Relaxed crystal structures

BaSnO3 (Pm-3m), relaxed in B3LYP:
{"group": "Pm-3m", "cell": {"a": 4.167}, "sites": [["Ba", "1a", 0, 0, 0], ["Sn", "1b", 0.5, 0.5, 0.5], ["O", "3c", 0, 0.5, 0.5]]}

Ba16ThSn15O48 (Fm-3m), relaxed in B3LYP:
{"group": "Fm-3m", "cell": {"a": 16.785}, "sites": [["Th", "4a", 0, 0, 0], ["Sn", "4b", 0.5, 0.5, 0.5], ["Sn", "8c", 0.25, 0.25, 0.25], ["Sn", "24d", 0, 0.25, 0.25], ["Sn", "24e", 0.2535, 0, 0], ["Ba", "32f", 0.1277, 0.1277, 0.1277], ["Ba", "32f", 0.3746, 0.3746, 0.3746], ["O", "24e", 0.134, 0, 0], ["O", "24e", 0.3761, 0, 0], ["O", "96j", 0, 0.2513, 0.1258], ["O", "48g", 0.1256, 0.25, 0.25]]}

Ba15LaAcSn15O48 (R3m), relaxed in B3LYP:
{"group": "R3m", "cell": {"a": 11.872, "c": 29.204}, "sites": [["Ac", "3a", 0, 0, -0.0014], ["La", "3a", 0, 0, 0.1234], ["Sn", "3a", 0, 0, 0.4998], ["Sn", "3a", 0, 0, 0.2498], ["Sn", "3a", 0, 0, 0.75], ["Sn", "9b", 0.1692, -0.1692, 0.0854], ["Sn", "9b", -0.1708, 0.1708, -0.085], ["Sn", "9b", -0.1667, 0.1667, 0.167], ["Sn", "9b", 0.167, -0.167, 0.3333], ["Ba", "3a", 0, 0, 0.873], ["Ba", "3a", 0, 0, 0.374], ["Ba", "3a", 0, 0, 0.626], ["Ba", "9b", -0.1691, 0.1691, 0.0422], ["Ba", "9b", 0.1696, -0.1696, -0.0432], ["Ba", "9b", 0.5015, 0.4985, 0.125], ["Ba", "9b", 0.4986, 0.5014, 0.8753], ["O", "9b", 0.0851, -0.0851, 0.0531], ["O", "9b", -0.0938, 0.0938, -0.0457], ["O", "9b", 0.2508, -0.2508, 0.1252], ["O", "9b", -0.251, 0.251, -0.1261], ["O", "9b", -0.0808, 0.0808, 0.2069], ["O", "9b", -0.2501, 0.2501, 0.1247], ["O", "9b", 0.0827, -0.0827, 0.2916], ["O", "9b", 0.2502, -0.2502, 0.3755], ["O", "18c", 0.2454, 0, 0.1273], ["O", "18c", 0.0824, -0.3341, 0.0418], ["O", "18c", -0.084, 0.3372, -0.0421], ["O", "18c", -0.2527, -0.0004, -0.1261]]}

Ba15LaAcSn15O48 (R3), relaxed in B3LYP:
{"group": "R3", "cell": {"a": 11.886, "c": 29.124}, "sites": [["Ac", "3a", 0, 0, -0.0011], ["La", "3a", 0, 0, 0.124], ["Sn", "3a", 0, 0, 0.4998], ["Sn", "3a", 0, 0, 0.2498], ["Sn", "3a", 0, 0, 0.7501], ["Sn", "9b", 0.1708, -0.167, 0.0855], ["Sn", "9b", -0.1716, 0.169, -0.085], ["Sn", "9b", -0.1652, 0.1677, 0.1669], ["Sn", "9b", 0.1665, -0.1673, 0.3333], ["Ba", "3a", 0, 0, 0.8733], ["Ba", "3a", 0, 0, 0.3745], ["Ba", "3a", 0, 0, 0.6255], ["Ba", "9b", -0.1704, 0.1707, 0.0418], ["Ba", "9b", 0.1716, -0.1698, -0.0428], ["Ba", "9b", 0.5022, 0.4984, 0.125], ["Ba", "9b", 0.4995, 0.502, 0.8755], ["O", "9b", 0.1107, -0.0601, 0.0532], ["O", "9b", -0.1177, 0.0697, -0.0457], ["O", "9b", 0.2322, -0.2693, 0.1251], ["O", "9b", -0.235, 0.267, -0.1258], ["O", "9b", -0.0702, 0.0912, 0.2068], ["O", "9b", -0.2584, 0.2414, 0.1246], ["O", "9b", 0.0737, -0.092, 0.2915], ["O", "9b", 0.2574, -0.243, 0.3755], ["O", "9b", -0.2731, -0.2672, 0.1301], ["O", "9b", 0.2243, 0.2193, 0.125], ["O", "9b", 0.405, 0.0727, -0.0403], ["O", "9b", -0.0958, -0.4373, -0.0436], ["O", "9b", -0.4008, -0.0714, 0.0409], ["O", "9b", 0.0946, 0.4327, 0.0427], ["O", "9b", 0.2691, 0.266, -0.1293], ["O", "9b", -0.2393, -0.235, -0.1231]]}

Ba15LaAcSn15O48 (P1), relaxed in B3LYP:
{"group": "P1", "cell": {"a": 10.281, "b": 10.306, "c": 11.902, "alpha": 89.67, "beta": 106.89, "gamma": 99.74}, "sites": [["Ac", "1a", 0.0016, 0.0027, -0.0005], ["La", "1a", 0.1174, 0.1867, 0.2921], ["Sn", "1a", 0.2561, 0.3804, 0.0692], ["Sn", "1a", 0.5019, 0.7505, 0.1265], ["Sn", "1a", 0.7486, 0.1279, 0.1936], ["Sn", "1a", 0.0017, 0.5018, 0.2521], ["Sn", "1a", 0.254, 0.8731, 0.3175], ["Sn", "1a", 0.4985, 0.2533, 0.3744], ["Sn", "1a", 0.7506, 0.6241, 0.4382], ["Sn", "1a", -0.0007, 0, 0.5008], ["Sn", "1a", 0.2507, 0.3764, 0.5624], ["Sn", "1a", 0.5, 0.7489, 0.6242], ["Sn", "1a", 0.744, 0.1294, 0.6815], ["Sn", "1a", -0.0014, 0.4981, 0.7497], ["Sn", "1a", 0.2548, 0.8718, 0.8077], ["Sn", "1a", 0.4991, 0.2481, 0.8744], ["Sn", "1a", 0.7431, 0.6181, 0.9358], ["Ba", "1a", 0.3766, 0.5647, 0.3446], ["Ba", "1a", 0.6283, 0.936, 0.4078], ["Ba", "1a", 0.8748, 0.3156, 0.4696], ["Ba", "1a", 0.1232, 0.6855, 0.5343], ["Ba", "1a", 0.3751, 0.0656, 0.5933], ["Ba", "1a", 0.6249, 0.4385, 0.6559], ["Ba", "1a", 0.8724, 0.8095, 0.7151], ["Ba", "1a", 0.1264, 0.1908, 0.7723], ["Ba", "1a", 0.3734, 0.5602, 0.8451], ["Ba", "1a", 0.6177, 0.9343, 0.9026], ["Ba", "1a", 0.8732, 0.3199, 0.9716], ["Ba", "1a", 0.1256, 0.6814, 0.0292], ["Ba", "1a", 0.3812, 0.0611, 0.0965], ["Ba", "1a", 0.6273, 0.439, 0.1576], ["Ba", "1a", 0.8743, 0.8072, 0.2215], ["O", "1a", 0.1516, 0.2042, 0.0862], ["O", "1a", 0.3673, 0.5677, 0.0816], ["O", "1a", 0.633, 0.9347, 0.1669], ["O", "1a", 0.8754, 0.3173, 0.2151], ["O", "1a", 0.133, 0.6815, 0.3067], ["O", "1a", 0.3556, 0.0769, 0.3292], ["O", "1a", 0.6358, 0.4337, 0.4234], ["O", "1a", 0.8695, 0.8154, 0.4568], ["O", "1a", 0.1327, 0.1856, 0.537], ["O", "1a", 0.3645, 0.5668, 0.5772], ["O", "1a", 0.6276, 0.933, 0.665], ["O", "1a", 0.866, 0.3202, 0.6978], ["O", "1a", 0.1316, 0.6792, 0.7901], ["O", "1a", 0.3784, 0.0629, 0.831], ["O", "1a", 0.6277, 0.4325, 0.9178], ["O", "1a", 0.8506, 0.7976, 0.9508], ["O", "1a", 0.8942, 0.0707, 0.1365], ["O", "1a", 0.1272, 0.4544, 0.1558], ["O", "1a", 0.3911, 0.8076, 0.2339], ["O", "1a", 0.6175, 0.1902, 0.2745], ["O", "1a", 0.8806, 0.5572, 0.3528], ["O", "1a", 0.1164, 0.9611, 0.3891], ["O", "1a", 0.3724, 0.3064, 0.4707], ["O", "1a", 0.6215, 0.694, 0.5244], ["O", "1a", 0.881, 0.0553, 0.6026], ["O", "1a", 0.1198, 0.4409, 0.6475], ["O", "1a", 0.3803, 0.8033, 0.7258], ["O", "1a", 0.6136, 0.2011, 0.767], ["O", "1a", 0.875, 0.5505, 0.8479], ["O", "1a", 0.1321, 0.9416, 0.882], ["O", "1a", 0.3758, 0.3016, 0.9746], ["O", "1a", 0.617, 0.6865, 0.0271], ["O", "1a", 0.1371, 0.9022, 0.1602], ["O", "1a", 0.3954, 0.3448, 0.2308], ["O", "1a", 0.6271, 0.6722, 0.2761], ["O", "1a", 0.8797, 0.0859, 0.3594], ["O", "1a", 0.1217, 0.4062, 0.3947], ["O", "1a", 0.3768, 0.8327, 0.4775], ["O", "1a", 0.6186, 0.1704, 0.5211], ["O", "1a", 0.8792, 0.5818, 0.6001], ["O", "1a", 0.13, 0.9226, 0.6411], ["O", "1a", 0.372, 0.3264, 0.7244], ["O", "1a", 0.6135, 0.6661, 0.7713], ["O", "1a", 0.8602, 0.0937, 0.8378], ["O", "1a", 0.1198, 0.4173, 0.9021], ["O", "1a", 0.3798, 0.8249, 0.9753], ["O", "1a", 0.6284, 0.1748, 0.0256], ["O", "1a", 0.8763, 0.5715, 0.1001]]}

Ba16AcSn15O47F (P1), relaxed in B3LYP:
{"group": "P1", "cell": {"a": 10.336, "b": 10.301, "c": 11.937, "alpha": 89.89, "beta": 106.9, "gamma": 99.86}, "sites": [["Ac", "1a", 0.0025, 0.0039, 0.0005], ["F", "1a", 0.139, 0.4622, 0.1661], ["Sn", "1a", 0.2639, 0.3772, 0.0558], ["Sn", "1a", 0.5016, 0.7496, 0.1265], ["Sn", "1a", 0.7456, 0.128, 0.1919], ["Sn", "1a", -0.0082, 0.5036, 0.258], ["Sn", "1a", 0.2546, 0.8706, 0.3195], ["Sn", "1a", 0.499, 0.2517, 0.3747], ["Sn", "1a", 0.7479, 0.6249, 0.4395], ["Sn", "1a", -0.0008, -0.0009, 0.4997], ["Sn", "1a", 0.2503, 0.3763, 0.5619], ["Sn", "1a", 0.5003, 0.7492, 0.6251], ["Sn", "1a", 0.7448, 0.1281, 0.6801], ["Sn", "1a", -0.0004, 0.5, 0.7495], ["Sn", "1a", 0.2561, 0.8731, 0.8082], ["Sn", "1a", 0.5003, 0.2474, 0.8722], ["Sn", "1a", 0.7456, 0.6171, 0.9369], ["Ba", "1a", 0.1258, 0.1869, 0.2892], ["Ba", "1a", 0.3791, 0.5635, 0.3474], ["Ba", "1a", 0.6259, 0.9367, 0.4071], ["Ba", "1a", 0.8756, 0.3116, 0.4715], ["Ba", "1a", 0.1232, 0.6883, 0.5335], ["Ba", "1a", 0.3743, 0.0638, 0.5922], ["Ba", "1a", 0.6247, 0.438, 0.6556], ["Ba", "1a", 0.8734, 0.8102, 0.7145], ["Ba", "1a", 0.1236, 0.1884, 0.7701], ["Ba", "1a", 0.3746, 0.5634, 0.8398], ["Ba", "1a", 0.6224, 0.9351, 0.905], ["Ba", "1a", 0.8699, 0.3157, 0.9666], ["Ba", "1a", 0.1269, 0.6873, 0.0286], ["Ba", "1a", 0.3831, 0.0581, 0.0971], ["Ba", "1a", 0.6268, 0.4387, 0.1578], ["Ba", "1a", 0.8728, 0.813, 0.223], ["O", "1a", 0.1218, 0.2251, 0.0522], ["O", "1a", 0.381, 0.5575, 0.0901], ["O", "1a", 0.6109, 0.9413, 0.1665], ["O", "1a", 0.8863, 0.3127, 0.2178], ["O", "1a", 0.1159, 0.6852, 0.2913], ["O", "1a", 0.3881, 0.0603, 0.344], ["O", "1a", 0.6182, 0.4408, 0.4135], ["O", "1a", 0.8784, 0.8085, 0.4644], ["O", "1a", 0.1202, 0.1919, 0.5353], ["O", "1a", 0.38, 0.5593, 0.5873], ["O", "1a", 0.6111, 0.9402, 0.6545], ["O", "1a", 0.8847, 0.3116, 0.7088], ["O", "1a", 0.1171, 0.6895, 0.7823], ["O", "1a", 0.3927, 0.056, 0.8323], ["O", "1a", 0.6152, 0.4401, 0.9123], ["O", "1a", 0.8719, 0.7871, 0.9596], ["O", "1a", 0.8477, 0.0554, 0.0988], ["O", "1a", 0.3679, 0.7954, 0.217], ["O", "1a", 0.6341, 0.1999, 0.2862], ["O", "1a", 0.8628, 0.554, 0.3444], ["O", "1a", 0.1335, 0.9447, 0.4142], ["O", "1a", 0.3662, 0.3049, 0.4643], ["O", "1a", 0.6308, 0.6954, 0.5344], ["O", "1a", 0.8662, 0.0553, 0.5852], ["O", "1a", 0.1319, 0.4458, 0.6571], ["O", "1a", 0.3651, 0.7996, 0.7124], ["O", "1a", 0.6331, 0.2048, 0.7816], ["O", "1a", 0.8637, 0.5438, 0.839], ["O", "1a", 0.1555, 0.9446, 0.9037], ["O", "1a", 0.3642, 0.2965, 0.958], ["O", "1a", 0.634, 0.6918, 0.0403], ["O", "1a", 0.1383, 0.931, 0.1755], ["O", "1a", 0.3819, 0.3172, 0.2184], ["O", "1a", 0.6242, 0.6864, 0.2836], ["O", "1a", 0.8768, 0.0618, 0.3451], ["O", "1a", 0.1239, 0.4353, 0.4042], ["O", "1a", 0.3755, 0.8072, 0.468], ["O", "1a", 0.6242, 0.1926, 0.5311], ["O", "1a", 0.8753, 0.5653, 0.5936], ["O", "1a", 0.1231, 0.9393, 0.6552], ["O", "1a", 0.3743, 0.3122, 0.7166], ["O", "1a", 0.618, 0.6852, 0.7804], ["O", "1a", 0.8616, 0.0666, 0.8237], ["O", "1a", 0.1282, 0.4468, 0.9088], ["O", "1a", 0.3835, 0.8064, 0.9663], ["O", "1a", 0.6184, 0.1925, 0.0339], ["O", "1a", 0.879, 0.5526, 0.0951]]}

Ba15LaAcSn15O48 (P1), no spin, relaxed in B3LYP:
{"group": "P1", "cell": {"a": 10.277, "b": 10.303, "c": 11.887, "alpha": 89.95, "beta": 106.54, "gamma": 99.5}, "sites": [["Ac", "1a", -0.0034, 0.0006, 0.0022], ["Ba", "1a", 0.6282, 0.4386, 0.158], ["Sn", "1a", 0.2561, 0.3806, 0.0648], ["Sn", "1a", 0.5034, 0.7503, 0.1264], ["Sn", "1a", 0.7522, 0.1295, 0.1952], ["Sn", "1a", -0.0008, 0.4979, 0.2513], ["Sn", "1a", 0.2548, 0.8721, 0.3172], ["Sn", "1a", 0.4997, 0.2506, 0.375], ["Sn", "1a", 0.7508, 0.624, 0.4375], ["Sn", "1a", -0.0013, 0.0006, 0.4997], ["Sn", "1a", 0.2511, 0.376, 0.564], ["Sn", "1a", 0.4999, 0.7485, 0.6235], ["Sn", "1a", 0.7443, 0.128, 0.6817], ["Sn", "1a", -0.0004, 0.5003, 0.7487], ["Sn", "1a", 0.2522, 0.8713, 0.8069], ["Sn", "1a", 0.5016, 0.2489, 0.8751], ["Sn", "1a", 0.7428, 0.6169, 0.936], ["La", "1a", 0.1385, 0.1973, 0.2965], ["Ba", "1a", 0.3765, 0.563, 0.3451], ["Ba", "1a", 0.6289, 0.9353, 0.4083], ["Ba", "1a", 0.8754, 0.3141, 0.4717], ["Ba", "1a", 0.1234, 0.688, 0.5314], ["Ba", "1a", 0.3743, 0.0636, 0.5935], ["Ba", "1a", 0.6255, 0.4381, 0.6557], ["Ba", "1a", 0.8715, 0.809, 0.7143], ["Ba", "1a", 0.1271, 0.1898, 0.7806], ["Ba", "1a", 0.3733, 0.561, 0.843], ["Ba", "1a", 0.6151, 0.9342, 0.9009], ["Ba", "1a", 0.876, 0.3193, 0.9679], ["Ba", "1a", 0.1258, 0.6828, 0.0299], ["Ba", "1a", 0.3796, 0.0596, 0.0925], ["Ba", "1a", 0.8756, 0.807, 0.2237], ["O", "1a", 0.1554, 0.1993, 0.0288], ["O", "1a", 0.3631, 0.5676, 0.104], ["O", "1a", 0.6415, 0.933, 0.1501], ["O", "1a", 0.8589, 0.3245, 0.2342], ["O", "1a", 0.1362, 0.6767, 0.2864], ["O", "1a", 0.3551, 0.0753, 0.3473], ["O", "1a", 0.6318, 0.4332, 0.4035], ["O", "1a", 0.8693, 0.8149, 0.4718], ["O", "1a", 0.1328, 0.1849, 0.5145], ["O", "1a", 0.3634, 0.5671, 0.5898], ["O", "1a", 0.6272, 0.9319, 0.6493], ["O", "1a", 0.8669, 0.3201, 0.7161], ["O", "1a", 0.1336, 0.6792, 0.7712], ["O", "1a", 0.3728, 0.0656, 0.8475], ["O", "1a", 0.6355, 0.4299, 0.8997], ["O", "1a", 0.8437, 0.7981, 0.9697], ["O", "1a", 0.9184, 0.0985, 0.1493], ["O", "1a", 0.1099, 0.4179, 0.1538], ["O", "1a", 0.4015, 0.8189, 0.2361], ["O", "1a", 0.6029, 0.1782, 0.2673], ["O", "1a", 0.8918, 0.5723, 0.3562], ["O", "1a", 0.1076, 0.9442, 0.3874], ["O", "1a", 0.3844, 0.316, 0.4778], ["O", "1a", 0.6135, 0.6825, 0.5209], ["O", "1a", 0.8925, 0.067, 0.6085], ["O", "1a", 0.1112, 0.4291, 0.6439], ["O", "1a", 0.3875, 0.8164, 0.7268], ["O", "1a", 0.6024, 0.1889, 0.7613], ["O", "1a", 0.8858, 0.5675, 0.8502], ["O", "1a", 0.1189, 0.922, 0.8813], ["O", "1a", 0.3996, 0.3261, 0.9809], ["O", "1a", 0.6033, 0.6664, 0.0241], ["O", "1a", 0.1501, 0.9158, 0.1608], ["O", "1a", 0.3608, 0.3169, 0.2328], ["O", "1a", 0.6352, 0.681, 0.2765], ["O", "1a", 0.8593, 0.0712, 0.3614], ["O", "1a", 0.1304, 0.415, 0.3955], ["O", "1a", 0.3681, 0.8205, 0.4758], ["O", "1a", 0.6298, 0.1802, 0.5217], ["O", "1a", 0.8696, 0.5695, 0.5976], ["O", "1a", 0.1365, 0.9341, 0.6428], ["O", "1a", 0.3636, 0.3176, 0.7246], ["O", "1a", 0.6206, 0.6754, 0.7721], ["O", "1a", 0.847, 0.079, 0.8376], ["O", "1a", 0.1309, 0.4381, 0.902], ["O", "1a", 0.3735, 0.8142, 0.9739], ["O", "1a", 0.6393, 0.1804, 0.025], ["O", "1a", 0.8721, 0.5613, 0.0984]]}

Ba15SrThSn15O48 (P1), relaxed in B3LYP:
{"group": "P1", "cell": {"a": 10.257, "b": 10.264, "c": 11.872, "alpha": 90.31, "beta": 106.45, "gamma": 99.73}, "sites": [["Sr", "1a", -0.0005, 0.0012, 0.0012], ["Th", "1a", 0.6282, 0.4365, 0.1589], ["Sn", "1a", 0.2551, 0.3842, 0.0618], ["Sn", "1a", 0.5004, 0.7468, 0.1245], ["Sn", "1a", 0.7458, 0.1272, 0.1927], ["Sn", "1a", -0.0018, 0.4974, 0.2519], ["Sn", "1a", 0.2547, 0.8723, 0.3174], ["Sn", "1a", 0.5017, 0.2509, 0.3751], ["Sn", "1a", 0.7521, 0.6242, 0.4374], ["Sn", "1a", 0.0007, 0.0002, 0.4996], ["Sn", "1a", 0.2495, 0.3747, 0.5616], ["Sn", "1a", 0.5003, 0.7486, 0.6232], ["Sn", "1a", 0.7461, 0.1272, 0.6824], ["Sn", "1a", 0.001, 0.5011, 0.7493], ["Sn", "1a", 0.2548, 0.8728, 0.8096], ["Sn", "1a", 0.4999, 0.2537, 0.8753], ["Sn", "1a", 0.7443, 0.6163, 0.9362], ["Ba", "1a", 0.1242, 0.1814, 0.281], ["Ba", "1a", 0.3711, 0.5632, 0.343], ["Ba", "1a", 0.6269, 0.9377, 0.4082], ["Ba", "1a", 0.8798, 0.3122, 0.4738], ["Ba", "1a", 0.1238, 0.6874, 0.5306], ["Ba", "1a", 0.3738, 0.0636, 0.5942], ["Ba", "1a", 0.6263, 0.4385, 0.6566], ["Ba", "1a", 0.8788, 0.8155, 0.7203], ["Ba", "1a", 0.1201, 0.1839, 0.7798], ["Ba", "1a", 0.3711, 0.5633, 0.8384], ["Ba", "1a", 0.6292, 0.9396, 0.9031], ["Ba", "1a", 0.8774, 0.3111, 0.9644], ["Ba", "1a", 0.1241, 0.6927, 0.0301], ["Ba", "1a", 0.3708, 0.0572, 0.0933], ["Ba", "1a", 0.8809, 0.8135, 0.2208], ["O", "1a", 0.1637, 0.1995, 0.0288], ["O", "1a", 0.353, 0.5739, 0.1042], ["O", "1a", 0.638, 0.926, 0.149], ["O", "1a", 0.8359, 0.3328, 0.2344], ["O", "1a", 0.1314, 0.6774, 0.2746], ["O", "1a", 0.368, 0.0726, 0.3524], ["O", "1a", 0.6456, 0.4277, 0.3839], ["O", "1a", 0.8605, 0.8175, 0.4702], ["O", "1a", 0.1381, 0.1832, 0.5257], ["O", "1a", 0.3634, 0.5678, 0.5956], ["O", "1a", 0.6277, 0.9313, 0.643], ["O", "1a", 0.866, 0.3212, 0.7203], ["O", "1a", 0.1359, 0.6793, 0.7677], ["O", "1a", 0.3712, 0.0724, 0.8557], ["O", "1a", 0.6399, 0.4291, 0.8903], ["O", "1a", 0.8446, 0.7969, 0.9827], ["O", "1a", 0.8712, 0.1005, 0.1015], ["O", "1a", 0.1102, 0.4173, 0.1564], ["O", "1a", 0.3951, 0.8231, 0.2278], ["O", "1a", 0.6125, 0.1641, 0.2823], ["O", "1a", 0.8854, 0.5817, 0.3456], ["O", "1a", 0.1192, 0.9236, 0.4094], ["O", "1a", 0.3859, 0.3317, 0.4668], ["O", "1a", 0.6125, 0.6699, 0.5228], ["O", "1a", 0.8801, 0.0754, 0.5886], ["O", "1a", 0.1163, 0.4236, 0.6522], ["O", "1a", 0.3843, 0.8292, 0.7178], ["O", "1a", 0.6145, 0.1744, 0.7818], ["O", "1a", 0.8877, 0.5766, 0.8483], ["O", "1a", 0.1309, 0.9122, 0.8987], ["O", "1a", 0.4152, 0.3578, 0.9841], ["O", "1a", 0.6036, 0.6328, 0.0395], ["O", "1a", 0.1385, 0.9296, 0.1721], ["O", "1a", 0.4108, 0.3335, 0.2153], ["O", "1a", 0.6234, 0.6582, 0.2696], ["O", "1a", 0.8812, 0.0664, 0.3443], ["O", "1a", 0.1195, 0.4297, 0.4051], ["O", "1a", 0.3744, 0.8106, 0.4683], ["O", "1a", 0.6239, 0.1931, 0.533], ["O", "1a", 0.8727, 0.5644, 0.5933], ["O", "1a", 0.1237, 0.9389, 0.6549], ["O", "1a", 0.3737, 0.3151, 0.7193], ["O", "1a", 0.6187, 0.6857, 0.7793], ["O", "1a", 0.8644, 0.0666, 0.8255], ["O", "1a", 0.1274, 0.4396, 0.9036], ["O", "1a", 0.3883, 0.8078, 0.9657], ["O", "1a", 0.6182, 0.2174, 0.0476], ["O", "1a", 0.8489, 0.5402, 0.0994]]}

Ba15PbThSn15O48 (P1), relaxed in B3LYP:
{"group": "P1", "cell": {"a": 10.269, "b": 10.276, "c": 11.884, "alpha": 90.3, "beta": 106.45, "gamma": 99.72}, "sites": [["Pb", "1a", -0.0003, 0.0016, 0.0011], ["Th", "1a", 0.6277, 0.4367, 0.1589], ["Sn", "1a", 0.2552, 0.385, 0.062], ["Sn", "1a", 0.5004, 0.7469, 0.1246], ["Sn", "1a", 0.745, 0.1277, 0.1933], ["Sn", "1a", -0.0021, 0.4975, 0.2521], ["Sn", "1a", 0.2553, 0.8722, 0.3182], ["Sn", "1a", 0.5013, 0.2512, 0.3751], ["Sn", "1a", 0.7521, 0.6242, 0.4374], ["Sn", "1a", 0.0005, 0.0003, 0.4996], ["Sn", "1a", 0.2494, 0.375, 0.5617], ["Sn", "1a", 0.5002, 0.7485, 0.6232], ["Sn", "1a", 0.7452, 0.1277, 0.6817], ["Sn", "1a", 0.0007, 0.5013, 0.7492], ["Sn", "1a", 0.2551, 0.8729, 0.8093], ["Sn", "1a", 0.4996, 0.2538, 0.8753], ["Sn", "1a", 0.7435, 0.6155, 0.936], ["Ba", "1a", 0.1244, 0.1818, 0.2816], ["Ba", "1a", 0.3709, 0.5632, 0.3431], ["Ba", "1a", 0.6271, 0.9377, 0.4085], ["Ba", "1a", 0.8798, 0.3125, 0.4739], ["Ba", "1a", 0.1236, 0.6875, 0.5307], ["Ba", "1a", 0.3735, 0.0639, 0.5943], ["Ba", "1a", 0.6259, 0.4387, 0.6564], ["Ba", "1a", 0.8782, 0.8152, 0.7198], ["Ba", "1a", 0.1201, 0.1844, 0.7791], ["Ba", "1a", 0.3707, 0.5634, 0.8384], ["Ba", "1a", 0.6288, 0.9397, 0.9029], ["Ba", "1a", 0.8771, 0.3117, 0.9642], ["Ba", "1a", 0.124, 0.6923, 0.0301], ["Ba", "1a", 0.3717, 0.0569, 0.0936], ["Ba", "1a", 0.8808, 0.8133, 0.2213], ["O", "1a", 0.1645, 0.1992, 0.0285], ["O", "1a", 0.3526, 0.5745, 0.1044], ["O", "1a", 0.6383, 0.9261, 0.1488], ["O", "1a", 0.835, 0.3336, 0.2346], ["O", "1a", 0.131, 0.6775, 0.2743], ["O", "1a", 0.3675, 0.0729, 0.3524], ["O", "1a", 0.6455, 0.4277, 0.3834], ["O", "1a", 0.8601, 0.8175, 0.4702], ["O", "1a", 0.138, 0.1836, 0.526], ["O", "1a", 0.3633, 0.5678, 0.5957], ["O", "1a", 0.628, 0.9311, 0.6433], ["O", "1a", 0.8662, 0.3211, 0.7206], ["O", "1a", 0.1351, 0.6797, 0.7683], ["O", "1a", 0.3707, 0.0726, 0.8555], ["O", "1a", 0.6397, 0.4286, 0.89], ["O", "1a", 0.8435, 0.7968, 0.983], ["O", "1a", 0.8721, 0.1023, 0.1025], ["O", "1a", 0.1094, 0.4172, 0.1559], ["O", "1a", 0.3959, 0.8232, 0.2285], ["O", "1a", 0.6113, 0.1637, 0.2821], ["O", "1a", 0.8865, 0.5822, 0.3469], ["O", "1a", 0.1183, 0.9242, 0.4083], ["O", "1a", 0.386, 0.3319, 0.4673], ["O", "1a", 0.6121, 0.6699, 0.5222], ["O", "1a", 0.8807, 0.0752, 0.5895], ["O", "1a", 0.116, 0.4243, 0.6519], ["O", "1a", 0.3848, 0.829, 0.7182], ["O", "1a", 0.6139, 0.1744, 0.7815], ["O", "1a", 0.8877, 0.5766, 0.8488], ["O", "1a", 0.1302, 0.913, 0.8983], ["O", "1a", 0.4155, 0.358, 0.9845], ["O", "1a", 0.6026, 0.6326, 0.0391], ["O", "1a", 0.1395, 0.9293, 0.1714], ["O", "1a", 0.41, 0.3336, 0.2155], ["O", "1a", 0.624, 0.6579, 0.2692], ["O", "1a", 0.8808, 0.0668, 0.3447], ["O", "1a", 0.1197, 0.4294, 0.4047], ["O", "1a", 0.374, 0.8108, 0.4691], ["O", "1a", 0.6238, 0.1933, 0.5325], ["O", "1a", 0.872, 0.5645, 0.5936], ["O", "1a", 0.1239, 0.9388, 0.6546], ["O", "1a", 0.373, 0.3154, 0.7197], ["O", "1a", 0.6188, 0.6857, 0.779], ["O", "1a", 0.8639, 0.0671, 0.8258], ["O", "1a", 0.1273, 0.4391, 0.9034], ["O", "1a", 0.3874, 0.8085, 0.9663], ["O", "1a", 0.6182, 0.217, 0.0472], ["O", "1a", 0.8485, 0.5407, 0.0999]]}
